Relaxed structures from a DFT study of these cases:
- a Ga vacancy near the interface of amorphous Al2O3 on amorphous InGaZnO4
- a Ga vacancy with added H near the interface of amorphous Al2O3 on amorphous InGaZnO4

They can include metastable forms and reference structures, such as a clean host or a free molecule. Learned potentials proposed many of the starting structures, and made any amorphous part.

A periodic cell (Al52Ga19HIn20O158Zn20, charge +4), relaxed in r2SCAN:
270
Lattice="11 0 0 0 11 0 0 0 25.6374" pbc="T T T"
O 7.579 9.456 0.248
Ga 8.287 3.735 0.259
O 0.277 9.891 0.258
In 2.586 3.937 0.498
Zn 6.927 0.214 0.707
Zn 3.534 0.519 0.68
O 5.691 7.161 0.665
Ga 5.689 5.271 1.097
O 8.961 5.297 1.101
In 3.561 7.489 1.114
In 9.414 9.069 1.079
O 5.851 3.218 1.187
In 10.953 6.123 1.16
O 1.384 7.696 1.161
O 3.839 5.364 1.353
O 9.115 2.762 1.635
Zn 0.04 2.874 1.643
O 3.342 9.79 1.612
O 0.384 0.953 1.741
O 3.069 2.187 1.65
Zn 1.463 9.616 1.866
O 0.911 4.483 2.211
O 5.83 0.283 2.386
O 8.785 10.607 2.47
Ga 5.806 2.116 2.592
O 9.645 7.511 2.566
O 6.392 5.549 2.895
Zn 8.436 5.812 2.959
Ga 10.367 0.282 3.101
O 4.29 7.677 3.133
Ga 2.849 2.021 3.45
Zn 8.861 2.864 3.541
O 0.388 9.711 3.524
In 4.281 9.878 3.497
O 1.065 6.733 3.796
O 7.16 2.103 3.856
O 4.6 2.694 3.906
Zn 4.971 4.693 3.975
Ga 1.322 4.876 3.998
Ga 10.714 7.973 4.021
In 7.366 10.904 4.139
O 2.917 0.356 4.169
O 9.352 4.561 4.243
Zn 2.886 7.119 4.34
In 6.031 7.319 4.34
O 1.645 3.009 4.384
O 10.104 1.471 4.487
O 6.016 9.377 4.49
O 3.199 5.192 4.583
Zn 1.609 10.203 5.04
O 7.915 6.889 5.065
O 2.958 8.835 5.167
Ga 5.707 2.4 5.518
O 8.749 10.03 5.487
O 6.157 4.235 5.582
Zn 0.148 2.916 5.678
O 10.622 8.108 5.838
O 0.837 4.888 5.933
O 6.58 0.871 5.958
In 8.325 4.986 5.969
O 5.011 6.825 6.16
In 2.784 4.036 6.398
In 9.746 0.539 6.46
O 4.133 2.318 6.599
In 8.626 8.233 6.657
O 0.787 10.745 6.714
Zn 0.295 6.518 6.778
O 9.715 2.64 7.028
In 3.839 8.291 7.01
Zn 2.743 0.906 7.133
O 1.494 2.499 7.205
Zn 5.648 5.381 7.341
O 9.403 6.272 7.431
O 4.13 10.387 7.384
O 1.723 7.668 7.657
In 6.347 10.781 7.677
O 7.427 4.436 7.789
O 7.004 8.767 7.882
Ga 0.759 9.271 7.855
O 4.008 4.507 8.036
O 8.434 0.407 8.123
In 8.087 2.53 8.514
O 6.075 1.898 8.641
Ga 4.407 2.715 8.551
O 10.074 9.034 8.645
In 0.212 3.04 8.786
Zn 8.483 5.516 9.04
O 3.328 1.197 9.149
O 4.125 8.323 9.131
O 5.954 6.12 9.218
O 1.872 9.812 9.289
Ga 3.875 10.244 9.319
O 10.912 1.159 9.658
O 9.408 3.81 9.663
Zn 2.239 7.708 9.683
In 6.225 8.157 9.785
O 5.755 10.398 9.812
O 1.641 3.942 10.004
In 9.342 10.876 9.954
Zn 1.646 0.541 10.111
Ga 9.977 7.9 10.165
O 8.341 7.019 10.274
O 4.541 3.432 10.398
Ga 4.803 5.283 10.355
O 0.507 6.961 10.421
Zn 6.105 1.299 10.526
O 8.059 1.466 10.575
O 3.196 6.283 10.762
Ga 2.864 3.076 11.156
O 9.718 9.36 11.335
H 3.576 6.919 11.395
O 3.49 10.091 11.395
In 1.056 5.287 11.569
O 2.128 1.499 11.674
In 9.202 2.747 11.724
O 2.835 8.85 11.677
O 5.627 5.793 11.994
Zn 7.646 6.227 11.997
O 5.825 8.449 11.977
O 5.258 1.186 12.225
O 10.956 3.602 12.306
Zn 5.276 10.279 12.303
O 8.232 4.484 12.423
O 2.844 4.313 12.541
O 10.124 1.016 12.803
Ga 0.925 1.332 13.023
Ga 9.687 8.957 13.14
Zn 4.48 4.853 13.296
O 8.283 7.705 13.256
Ga 2.003 9.22 13.282
O 0.457 8.243 13.429
O 0.491 5.628 13.598
Ga 5.969 1.993 13.672
Ga 6.621 8.35 13.716
O 7.813 2.15 13.775
O 1.591 10.843 13.93
O 5.92 3.814 13.983
O 6.317 10.155 14.039
Al 0.071 4 14.119
Al 7.809 4.025 14.074
O 1.051 2.542 14.335
Al 0.582 6.958 14.666
O 9.534 9.906 14.677
In 9.333 1.026 14.819
O 3.133 9.062 14.806
O 9.453 3.763 14.88
O 7.503 5.573 15.015
O 4.172 5.743 15.174
O 5.724 7.609 15.238
O 5.344 1.426 15.35
O 2.063 6.772 15.542
Al 3.747 7.517 15.501
Al 6.223 10.909 15.647
O 10.248 7.205 15.736
Al 2.094 10.41 15.654
O 3.128 3.422 15.806
Al 5.866 5.678 15.779
O 0.712 4.297 16.02
Al 2.473 5.049 16.014
Al 1.465 2.525 16.075
Al 8.649 6.483 16.079
O 7.841 0.298 16.233
Al 9.884 8.964 16.183
O 2.329 1.005 16.28
O 0.595 9.611 16.303
Al 4.631 2.744 16.387
O 8.211 8.237 16.362
O 10.584 1.869 16.476
Al 9.805 3.541 16.689
O 5.764 4.107 16.723
O 5.536 9.726 16.757
Al 6.564 8.223 16.934
O 8.931 5.121 17.209
O 8.081 2.788 17.264
O 6.663 6.387 17.345
O 3.954 7.663 17.319
Al 7.277 4.308 17.628
O 2.807 10.112 17.552
Al 7.909 1.127 17.791
O 2.514 5.25 17.791
O 4.347 1.945 17.915
Al 4.269 9.309 17.905
O 1.586 2.59 18.027
Al 1.052 9.579 18.019
Al 2.689 1.071 18.119
Al 2.744 6.866 18.389
O 10.185 9.095 18.407
O 10.359 3.508 18.487
Al 10.927 1.769 18.606
Al 1.187 4.298 18.625
O 1.392 7.955 18.56
O 6.498 0.498 18.655
O 9.364 0.787 18.732
O 6.733 8.493 18.714
O 0.954 0.187 18.776
O 0.141 5.743 18.9
Al 7.205 6.772 19.149
Al 9.462 5.035 19.205
Al 10.706 7.44 19.226
O 7.47 4.753 19.33
O 8.961 6.844 19.309
Al 5.15 1.512 19.468
Al 9.494 10.267 19.613
O 4.565 9.335 19.666
O 3.379 0.868 19.846
Al 6.406 9.958 19.824
O 3.478 6.721 19.97
O 1.899 4.228 20.328
O 0.483 1.886 20.407
O 5.963 6.388 20.368
O 6 2.804 20.457
O 8.029 10.149 20.512
Al 1.01 0.17 20.688
Al 6.162 4.619 20.803
Al 4.864 7.754 20.787
O 2.121 9.748 20.848
O 5.591 0.352 20.892
O 9.762 4.703 20.936
O 0.136 7.465 20.968
O 10.503 10.282 21.019
Al 3.796 10.496 20.96
Al 2.963 5.449 21.072
Al 1.308 2.973 21.463
O 6.216 8.786 21.474
O 4.389 4.57 21.668
Al 6.606 1.659 21.826
Al 0.045 5.751 21.82
Al 1.7 8.185 21.79
O 3.622 8.195 22.045
O 1.803 6.276 22.129
O 8.274 2.324 22.246
Al 7.616 9.611 22.153
O 7.194 4.842 22.311
Al 8.868 4.16 22.392
O 1.003 0.453 22.502
O 2.7 2.435 22.491
O 0.441 3.961 22.62
Al 10.624 10.22 22.846
O 3.884 10.923 22.768
Al 4.149 3.343 22.932
O 7.019 0.1 23.031
O 9.087 9.061 22.982
O 5.619 2.375 23.143
O 9.788 5.939 23.083
Al 2.466 0.831 23.305
O 0.781 8.841 23.274
O 5.034 6.428 23.647
Al 6.596 5.745 23.722
Al 4.151 7.906 23.68
Al 9.284 7.454 23.776
Al 5.367 10.825 23.76
Al 8.69 1.668 23.863
O 10.009 0.502 24.169
O 9.318 3.526 24.195
O 7.588 7.153 24.211
Al 0.11 3.902 24.325
O 5.371 9.117 24.269
O 4.064 3.457 24.697
O 2.826 8.025 24.796
O 2.141 0.502 24.962
Al 5.712 2.623 25.039
Al 1.047 8.384 25.028
O 6.696 4.595 25.105
O 7.524 1.944 25.207
O 0.999 5.119 25.218
O 10.271 7.642 25.245
Al 6.564 8.207 25.221
O 5.207 0.795 25.257
O 0.582 2.548 25.346
Al 0.435 0.717 25.5

A periodic cell (Al52Ga19HIn20O158Zn20, net moment 2 μB), relaxed in r2SCAN:
270
Lattice="11 0 0 0 11 0 0 0 25.6374" pbc="T T T"
O 7.58 9.48 0.231
Ga 8.302 3.741 0.315
O 0.28 9.912 0.26
In 2.576 3.942 0.483
Zn 6.924 0.246 0.648
Zn 3.555 0.516 0.639
O 5.722 7.197 0.749
Ga 5.697 5.298 1.087
O 8.962 5.315 1.121
In 3.565 7.491 1.098
In 9.406 9.076 1.069
O 5.86 3.212 1.187
In 10.931 6.136 1.157
O 1.371 7.706 1.164
O 3.84 5.365 1.333
O 3.081 2.185 1.608
O 9.075 2.649 1.624
Zn 10.98 2.889 1.641
O 3.334 9.798 1.574
O 0.411 0.967 1.752
Zn 1.46 9.62 1.87
O 0.906 4.481 2.189
O 5.822 0.266 2.337
O 8.797 10.577 2.494
Ga 5.79 2.092 2.575
O 9.627 7.534 2.567
O 6.375 5.53 2.894
Zn 8.435 5.801 2.974
Ga 10.371 0.289 3.091
O 4.226 7.687 3.127
Ga 2.821 2.003 3.397
Zn 8.808 2.855 3.51
O 0.401 9.722 3.538
In 4.269 9.868 3.457
O 1.033 6.729 3.783
O 7.128 2.045 3.871
O 4.568 2.655 3.879
Zn 4.948 4.661 3.971
Ga 1.325 4.878 3.97
Ga 10.703 7.989 4.014
O 2.89 0.333 4.098
In 7.355 10.874 4.142
O 1.633 2.996 4.341
O 9.298 4.518 4.287
In 5.986 7.287 4.291
Zn 2.838 7.143 4.363
O 6.004 9.346 4.434
O 10.076 1.44 4.5
O 3.179 5.191 4.58
O 7.87 6.869 5.043
Zn 1.613 10.246 5.074
O 2.957 8.869 5.22
Ga 5.687 2.365 5.49
O 6.124 4.187 5.534
O 8.714 10.009 5.502
Zn 0.061 2.913 5.6
O 10.584 8.083 5.822
O 0.79 4.845 5.891
O 6.451 0.777 5.954
In 8.192 4.949 5.977
O 5.039 6.863 6.164
In 2.738 3.959 6.329
In 9.727 0.494 6.489
O 4.124 2.286 6.598
In 8.579 8.204 6.641
Zn 0.194 6.46 6.715
O 0.743 10.685 6.743
O 9.654 2.593 7.023
In 3.842 8.303 7.01
O 1.419 2.433 7.107
Zn 2.733 0.928 7.321
Zn 5.597 5.43 7.391
O 9.32 6.248 7.413
O 1.683 7.581 7.638
O 4.017 10.368 7.67
In 6.222 10.777 7.748
O 7.335 4.375 7.818
O 3.927 4.561 7.94
O 6.945 8.775 7.895
Ga 0.763 9.21 7.882
O 8.358 0.371 8.13
In 8.036 2.509 8.524
Ga 4.465 2.836 8.488
O 10.052 9.002 8.614
O 6.023 1.813 8.653
In 0.158 3.01 8.7
Zn 8.441 5.474 9.048
O 4.051 8.048 9.132
O 3.196 1.614 9.236
O 5.977 6.089 9.322
O 1.813 9.809 9.316
Zn 2.277 7.139 9.483
O 10.856 1.154 9.613
Ga 3.72 9.854 9.6
O 9.388 3.776 9.658
In 6.279 8.094 9.803
O 1.572 3.934 9.891
In 9.305 10.873 9.945
O 5.608 10.259 9.955
Zn 1.601 0.546 10.074
Ga 10.005 7.883 10.129
O 4.669 3.519 10.349
O 0.486 6.861 10.349
O 8.363 7.03 10.266
Zn 6.029 1.284 10.542
Ga 4.786 5.368 10.486
O 8.009 1.449 10.588
Ga 2.909 2.945 10.804
O 3.122 6.101 10.878
O 9.761 9.358 11.291
In 1.057 5.189 11.524
O 3.341 9.782 11.488
O 2.15 1.492 11.632
In 9.207 2.749 11.696
Zn 7.806 6.285 12.036
O 5.899 8.287 11.987
O 5.206 1.156 12.224
O 5.687 5.867 12.152
Zn 5.139 10.205 12.231
O 10.999 3.511 12.314
O 2.907 4.225 12.328
O 8.248 4.498 12.393
H 4.053 7.657 12.676
O 10.142 0.966 12.766
Ga 2.208 9.208 12.798
Ga 0.944 1.343 12.947
Ga 9.81 9.031 13.113
O 0.593 8.3 13.248
O 8.395 7.766 13.264
Zn 4.384 4.837 13.365
O 3.391 7.809 13.374
O 0.524 5.597 13.543
Ga 5.964 1.988 13.616
O 7.82 2.152 13.728
Ga 6.706 8.377 13.715
O 1.675 10.722 13.734
O 5.913 3.807 13.886
Al 7.797 4.025 14.029
O 6.353 10.172 13.968
Al 0.102 3.966 14.109
O 1.04 2.454 14.358
Al 0.656 7.011 14.505
O 9.621 9.945 14.67
In 9.386 1.083 14.787
O 9.464 3.748 14.846
O 7.509 5.581 14.972
O 4.176 5.719 15.15
Al 3.71 7.533 15.205
O 5.766 7.614 15.188
O 5.387 1.448 15.336
O 3.301 9.336 15.43
O 2.056 6.795 15.49
Al 1.939 10.479 15.46
O 10.292 7.265 15.568
Al 6.319 10.945 15.564
O 3.133 3.423 15.792
Al 5.866 5.741 15.768
O 0.735 4.29 15.977
Al 2.483 5.084 16.019
Al 8.713 6.508 15.968
Al 1.479 2.512 16.1
O 7.913 0.358 16.19
Al 9.924 8.98 16.179
O 2.297 0.946 16.304
O 8.244 8.231 16.332
O 0.612 9.671 16.337
Al 4.655 2.762 16.381
O 10.585 1.89 16.494
Al 9.819 3.573 16.676
O 5.784 4.135 16.679
O 5.683 9.786 16.71
Al 6.578 8.227 16.949
O 8.975 5.177 17.135
Al 4.032 9.385 17.065
O 8.092 2.858 17.23
O 4.031 7.632 17.191
O 6.674 6.389 17.336
Al 7.301 4.401 17.586
Al 7.935 1.197 17.751
O 2.543 5.3 17.782
O 4.337 1.985 17.914
O 1.599 2.615 18.028
O 2.877 10.216 17.962
Al 1.121 9.635 18.069
Al 2.705 1.067 18.185
Al 2.853 6.944 18.355
O 10.212 9.124 18.414
O 10.357 3.537 18.474
O 1.425 7.963 18.491
O 6.506 0.597 18.582
Al 10.912 1.806 18.63
Al 1.226 4.345 18.634
O 6.824 8.528 18.688
O 0.895 0.241 18.813
O 9.333 0.819 18.755
O 0.161 5.76 18.869
Al 7.251 6.822 19.15
Al 9.492 5.078 19.198
Al 10.758 7.459 19.217
O 7.517 4.794 19.3
O 9 6.872 19.287
Al 5.157 1.584 19.478
Al 6.368 10.055 19.639
Al 9.456 10.268 19.616
O 4.701 9.345 19.85
O 3.397 0.983 19.927
O 3.5 6.758 19.967
O 1.932 4.254 20.328
O 5.987 6.429 20.336
O 0.471 1.94 20.426
O 6.019 2.884 20.442
O 7.955 10.068 20.47
Al 0.969 0.209 20.707
Al 6.179 4.684 20.801
Al 4.914 7.826 20.843
O 2.09 9.784 20.842
O 5.68 0.437 20.858
O 9.785 4.747 20.927
Al 3.791 10.498 20.898
O 0.149 7.522 20.952
O 10.434 10.37 21.043
Al 2.97 5.511 21.076
Al 1.319 3.02 21.468
O 4.4 4.625 21.67
Al 6.624 1.71 21.815
Al 0.049 5.832 21.791
Al 1.699 8.19 21.782
O 6.237 8.601 21.83
O 3.58 8.174 22.074
Al 7.592 9.6 22.147
O 8.294 2.368 22.244
O 1.798 6.267 22.155
O 7.216 4.892 22.314
Al 8.906 4.221 22.395
O 1 0.477 22.512
O 2.703 2.474 22.505
O 0.408 3.959 22.626
O 3.907 10.941 22.722
Al 4.157 3.393 22.923
Al 10.613 10.238 22.855
O 7.027 0.121 23.027
O 9.087 9.09 22.994
O 5.64 2.448 23.123
O 9.789 5.974 23.073
Al 2.488 0.845 23.274
O 0.78 8.868 23.279
Al 6.599 5.773 23.737
O 5.032 6.429 23.748
Al 4.156 7.904 23.687
Al 5.375 10.802 23.731
Al 9.272 7.48 23.778
Al 8.699 1.707 23.861
O 10.013 0.535 24.181
O 9.319 3.554 24.22
Al 0.108 3.917 24.328
O 7.6 7.157 24.27
O 5.304 9.145 24.378
O 4.067 3.48 24.691
O 2.812 8.018 24.8
O 2.149 0.519 24.935
Al 5.725 2.656 25.018
Al 1.044 8.396 25.024
O 6.702 4.598 25.115
O 5.203 0.823 25.204
O 7.514 1.955 25.183
O 0.992 5.139 25.215
O 10.272 7.665 25.24
Al 6.543 8.214 25.243
O 0.593 2.569 25.356
Al 0.451 0.736 25.5

A periodic cell (Al52Ga19HIn20O158Zn20, charge -1, net moment 1 μB), relaxed in r2SCAN:
270
Lattice="11 0 0 0 11 0 0 0 25.6374" pbc="T T T"
O 7.597 9.476 0.241
Ga 8.367 3.734 0.257
O 0.302 9.913 0.27
In 2.594 3.943 0.484
Zn 6.931 0.233 0.698
Zn 3.578 0.513 0.656
O 5.751 7.18 0.766
Ga 5.717 5.276 1.1
O 8.976 5.312 1.131
In 3.589 7.482 1.107
In 9.425 9.079 1.08
O 5.846 3.202 1.198
In 10.942 6.135 1.165
O 1.392 7.704 1.175
O 3.859 5.358 1.342
O 3.075 2.186 1.607
O 9.082 2.652 1.613
Zn 10.986 2.887 1.635
O 3.351 9.791 1.583
O 0.413 0.966 1.755
Zn 1.478 9.624 1.881
O 0.908 4.477 2.193
O 5.809 0.267 2.348
O 8.792 10.585 2.493
Ga 5.795 2.093 2.592
O 9.625 7.537 2.575
O 6.383 5.513 2.91
Zn 8.441 5.789 2.973
Ga 10.367 0.297 3.094
O 4.237 7.674 3.133
Ga 2.811 2.005 3.395
Zn 8.8 2.86 3.492
O 0.394 9.723 3.531
In 4.273 9.86 3.474
O 1.034 6.733 3.777
O 7.135 2.036 3.878
O 4.559 2.653 3.881
Zn 4.945 4.657 3.985
Ga 1.322 4.881 3.966
Ga 10.703 7.989 4.016
O 2.881 0.33 4.08
In 7.359 10.875 4.16
O 1.623 2.995 4.343
O 9.292 4.511 4.296
In 5.991 7.274 4.302
Zn 2.843 7.137 4.363
O 6.024 9.33 4.413
O 10.068 1.444 4.502
O 3.172 5.186 4.577
O 7.866 6.866 5.068
Zn 1.611 10.245 5.061
O 2.96 8.873 5.198
Ga 5.642 2.355 5.506
O 6.111 4.165 5.545
O 8.719 10.028 5.523
Zn 0.02 2.942 5.583
O 10.578 8.09 5.82
O 6.365 0.743 5.927
O 0.773 4.857 5.874
In 8.181 4.94 5.988
O 5.011 6.859 6.16
In 2.705 3.958 6.327
In 9.727 0.52 6.513
O 4.065 2.274 6.591
Zn 0.184 6.463 6.72
In 8.577 8.216 6.665
O 0.748 10.697 6.729
O 9.597 2.63 6.999
In 3.816 8.303 7.011
O 1.367 2.446 7.096
Zn 2.657 0.917 7.308
Zn 5.569 5.448 7.417
O 9.321 6.238 7.411
O 1.675 7.592 7.604
O 3.948 10.369 7.642
In 6.165 10.777 7.745
O 7.303 4.412 7.832
O 3.898 4.551 7.932
O 6.915 8.776 7.896
Ga 0.728 9.205 7.851
O 8.295 0.399 8.102
In 7.985 2.533 8.521
Ga 4.407 2.813 8.477
O 10.002 8.986 8.539
O 5.984 1.827 8.624
In 0.116 3.014 8.696
Zn 8.445 5.474 9.05
O 4.019 8.083 9.132
O 3.155 1.557 9.233
O 5.893 6.109 9.335
O 1.754 9.763 9.323
O 10.804 1.091 9.456
Zn 2.225 7.212 9.488
Ga 3.677 9.89 9.595
O 9.356 3.771 9.651
In 6.229 8.121 9.813
O 1.543 3.874 9.895
O 5.562 10.313 9.893
In 9.209 10.907 9.922
Zn 1.508 0.508 10.061
Ga 9.946 7.889 10.076
O 8.31 7.017 10.247
O 4.625 3.482 10.321
O 0.412 6.839 10.265
Ga 4.674 5.335 10.44
Zn 5.975 1.307 10.537
O 7.959 1.496 10.584
Ga 2.872 2.88 10.804
O 3.02 6.069 10.81
O 9.578 9.363 11.204
In 1.088 5.213 11.499
O 3.304 9.79 11.486
O 2.053 1.447 11.611
In 9.159 2.787 11.721
Zn 7.755 6.282 12.021
O 5.915 8.435 11.983
O 5.504 5.9 12.116
H 5.272 6.864 12.145
O 5.179 1.172 12.239
Zn 5.084 10.229 12.249
O 10.9 3.657 12.301
O 2.925 4.13 12.313
O 8.115 4.495 12.379
O 10.137 1.024 12.745
Ga 2.144 9.161 12.744
Ga 0.948 1.267 13.008
O 0.441 8.301 12.995
Ga 9.722 8.98 13.016
O 8.32 7.741 13.252
Zn 4.334 4.82 13.416
Ga 5.946 1.983 13.649
O 0.827 5.556 13.578
O 2.773 7.693 13.627
O 7.813 2.17 13.741
Ga 6.675 8.453 13.72
O 1.653 10.671 13.773
O 5.871 3.786 13.954
Al 7.745 4.038 14.044
O 6.363 10.24 14.02
Al 0.125 4.013 14.083
O 1.058 2.492 14.324
Al 0.982 7.107 14.318
O 9.602 9.964 14.549
In 9.367 1.092 14.772
O 9.473 3.843 14.815
O 7.493 5.586 14.991
O 4.147 5.779 15.163
O 5.832 7.654 15.215
O 10.385 7.269 15.268
Al 3.55 7.546 15.271
O 5.383 1.467 15.383
O 3.375 9.375 15.495
Al 1.975 10.454 15.496
Al 6.32 10.976 15.62
O 3.118 3.443 15.809
Al 5.846 5.819 15.794
Al 8.857 6.475 15.81
O 1.96 6.787 15.778
Al 10.002 8.919 15.927
O 0.704 4.258 16.036
Al 1.462 2.509 16.093
Al 2.429 5.084 16.091
O 7.932 0.383 16.209
O 2.277 0.947 16.311
O 8.386 8.176 16.323
O 0.602 9.649 16.349
Al 4.663 2.817 16.394
O 10.569 1.901 16.452
Al 9.867 3.622 16.657
O 5.778 4.196 16.71
O 5.742 9.791 16.769
Al 6.699 8.245 16.929
O 9.035 5.238 17.101
Al 4.087 9.373 17.13
O 8.113 2.915 17.21
O 4.044 7.626 17.232
O 6.683 6.426 17.376
Al 7.339 4.485 17.549
Al 7.978 1.254 17.75
O 4.334 2.003 17.916
O 2.58 5.246 17.859
O 1.593 2.602 18.048
O 2.88 10.211 17.974
Al 1.099 9.618 18.114
Al 2.707 1.061 18.188
Al 2.862 6.922 18.363
O 10.364 3.546 18.488
O 1.455 7.951 18.538
O 6.542 0.648 18.592
O 10.306 9.139 18.608
Al 10.932 1.823 18.671
Al 1.244 4.329 18.683
O 6.922 8.577 18.682
O 0.921 0.256 18.842
O 9.352 0.848 18.787
O 0.199 5.751 18.968
Al 7.303 6.859 19.141
O 7.553 4.817 19.29
Al 9.518 5.077 19.252
Al 10.79 7.471 19.284
O 9.041 6.868 19.351
Al 5.17 1.607 19.465
Al 6.427 10.097 19.624
Al 9.488 10.299 19.669
O 3.446 0.976 19.935
O 4.767 9.379 19.868
O 3.548 6.77 19.98
O 6.021 2.947 20.406
O 1.984 4.236 20.362
O 6.049 6.484 20.352
O 0.499 1.954 20.463
O 7.979 10.084 20.51
Al 0.988 0.223 20.739
Al 6.224 4.738 20.784
O 5.758 0.492 20.89
Al 4.947 7.848 20.857
O 2.109 9.794 20.865
Al 3.806 10.494 20.913
O 9.8 4.702 20.976
O 0.179 7.527 21.014
Al 3.01 5.517 21.08
O 10.439 10.43 21.109
Al 1.359 3.022 21.505
Al 6.62 1.838 21.745
O 4.446 4.649 21.685
Al 0.087 5.819 21.814
Al 1.728 8.185 21.805
O 6.239 8.632 21.9
O 3.612 8.2 22.085
O 1.849 6.27 22.168
Al 7.639 9.573 22.166
O 8.288 2.334 22.279
O 7.236 4.884 22.321
O 1.045 0.484 22.549
O 2.753 2.468 22.518
Al 8.924 4.194 22.456
O 0.477 3.983 22.655
O 3.956 10.942 22.733
Al 4.188 3.413 22.931
Al 10.656 10.229 22.885
O 9.127 9.066 23.003
O 7.151 0.088 23.149
O 5.664 2.445 23.123
O 9.835 6.004 23.073
Al 2.536 0.848 23.3
O 0.826 8.874 23.307
Al 4.186 7.913 23.697
Al 5.418 10.796 23.747
Al 8.483 1.357 23.786
Al 6.624 5.762 23.751
O 5.066 6.441 23.763
Al 9.302 7.472 23.796
O 9.992 0.472 24.181
O 9.335 3.692 24.233
Al 0.111 3.929 24.342
O 7.628 7.145 24.29
O 5.323 9.149 24.413
O 4.094 3.486 24.696
O 2.841 8.008 24.812
O 2.169 0.523 24.956
Al 5.749 2.662 25.035
Al 1.073 8.392 25.044
O 6.71 4.576 25.121
O 5.22 0.825 25.208
O 7.528 1.932 25.186
O 1.021 5.136 25.234
O 10.296 7.667 25.26
Al 6.565 8.199 25.259
O 0.583 2.561 25.351
Al 0.456 0.737 25.498
